Relaxed structures: Pm-3m ScPt(111) on I4/mmm TaNi2(110)

1 cell of ScPt(111) on 1 of TaNi2(110), with [1-10] along [1-10]; the film is strained by −2.9% and −4.5% in the plane and +3.9% along its normal. The learned potential PET-MAD placed the film on the substrate, for up to three pairs of terminations. DFT then relaxed up to 6 Å on each side of the interface, with the rest of the substrate held and the rest of the film rigid, and the same atoms of each slab alone.

The interface (12 Ni, 7 Pt, 7 Sc and 6 Ta atoms), relaxed in r2SCAN+rVV10:
32
Lattice="4.4333 0 0 -2.2167 3.9033 0 0 0 38.4" pbc="T T F"
Ta 2.215 0 6.531
Ni 0 1.278 6.595
Ni 2.216 2.622 6.596
Ta 4.426 0 8.718
Ni 2.205 1.28 8.7
Ni -0.013 2.622 8.695
Ta 2.217 0 10.922
Ni 0 1.301 10.922
Ni 2.217 2.602 10.922
Ni 2.161 1.289 13.124
Ni -0.059 2.582 13.139
Ta 2.186 3.898 13.139
Ni 2.279 2.592 15.324
Ta 0.02 3.865 15.343
Ni 0.062 1.256 15.413
Ni 1.971 1.314 17.395
Ni -0.194 2.581 17.521
Ta 2.091 3.874 17.609
Pt 3.054 1.147 19.629
Sc 0.752 2.455 20.172
Pt -1.466 3.766 21.396
Sc 2.989 1.158 22.313
Pt 0.767 2.463 23.243
Sc -1.436 3.752 24.239
Pt 3.007 1.145 25.24
Sc 0.79 2.446 26.224
Pt -1.426 3.755 27.209
Sc 3.01 1.163 28.126
Pt 0.794 2.477 29.158
Sc -1.423 3.78 30.113
Pt 3.009 1.181 30.999
Sc 0.793 2.478 31.982

The strained slab of Pm-3m ScPt(111) alone (7 Pt and 7 Sc atoms), relaxed in r2SCAN+rVV10:
14
Lattice="4.4333 0 0 -2.2167 3.9033 0 0 0 25.6" pbc="T T F"
Pt 3.011 1.067 6.666
Sc 0.794 2.383 7.124
Pt -1.422 3.678 8.373
Sc 3.012 1.09 9.222
Pt 0.8 2.393 10.224
Sc -1.421 3.703 11.172
Pt 3.01 1.113 12.176
Sc 0.793 2.414 13.16
Pt -1.423 3.723 14.146
Sc 3.013 1.131 15.063
Pt 0.797 2.445 16.095
Sc -1.42 3.748 17.05
Pt 3.012 1.15 17.935
Sc 0.796 2.446 18.919

The interface (12 Ni, 7 Pt, 7 Sc and 6 Ta atoms), relaxed in r2SCAN+rVV10:
32
Lattice="4.4333 0 0 -2.2167 3.9033 0 0 0 38.4" pbc="T T F"
Ta 2.215 0 6.512
Ni 0 1.278 6.576
Ni 2.216 2.622 6.577
Ta 4.426 0 8.698
Ni 2.205 1.28 8.681
Ni -0.013 2.622 8.676
Ta 2.217 0 10.903
Ni 0 1.301 10.903
Ni 2.217 2.602 10.903
Ni 2.205 1.309 13.124
Ni -0.013 2.605 13.11
Ta 2.207 3.889 13.118
Ta 2.208 0.041 15.323
Ni -0.007 1.254 15.269
Ni 2.21 2.61 15.444
Ni -0.011 2.529 17.287
Ni 2.209 1.232 17.601
Ta 2.207 3.84 17.705
Sc -0.008 2.524 19.611
Pt 2.212 3.811 20.571
Sc 2.214 1.227 21.523
Pt -0.007 2.541 22.541
Sc 2.212 3.849 23.528
Pt 2.2 1.261 24.396
Sc -0.012 2.56 25.498
Pt 2.204 3.861 26.482
Sc 2.205 1.269 27.427
Pt -0.011 2.58 28.447
Sc 2.205 3.881 29.4
Pt 2.204 1.288 30.2
Sc -0.01 2.584 31.514
Pt 2.208 3.902 31.971

The strained slab of Pm-3m ScPt(111) alone (7 Pt and 7 Sc atoms), relaxed in r2SCAN+rVV10:
14
Lattice="4.4333 0 0 -2.2167 3.9033 0 0 0 25.6" pbc="T T F"
Sc -0.046 2.525 6.589
Pt 2.174 3.818 7.601
Sc 2.181 1.22 8.476
Pt -0.036 2.524 9.415
Sc 2.191 3.831 10.474
Pt 2.193 1.241 11.357
Sc -0.014 2.541 12.447
Pt 2.203 3.842 13.431
Sc 2.204 1.25 14.376
Pt -0.012 2.561 15.397
Sc 2.203 3.862 16.349
Pt 2.202 1.269 17.149
Sc -0.012 2.565 18.463
Pt 2.206 3.883 18.921
